Relaxed crystal structures

Ag2GeO3 (P212121), relaxed in PBEsol:
{"group": "P2_12_12_1", "cell": {"a": 4.663, "b": 6.852, "c": 10.529}, "sites": [["Ag", "4a", 0.0169, 0.106, 0.2716], ["Ag", "4a", 0.0949, 0.1271, 0.6261], ["Ge", "4a", 0.0119, 0.6295, 0.5651], ["O", "4a", 0.1618, 0.9077, 0.9586], ["O", "4a", 0.189, 0.64, 0.7129], ["O", "4a", 0.2327, 0.3329, 0.9398]]}
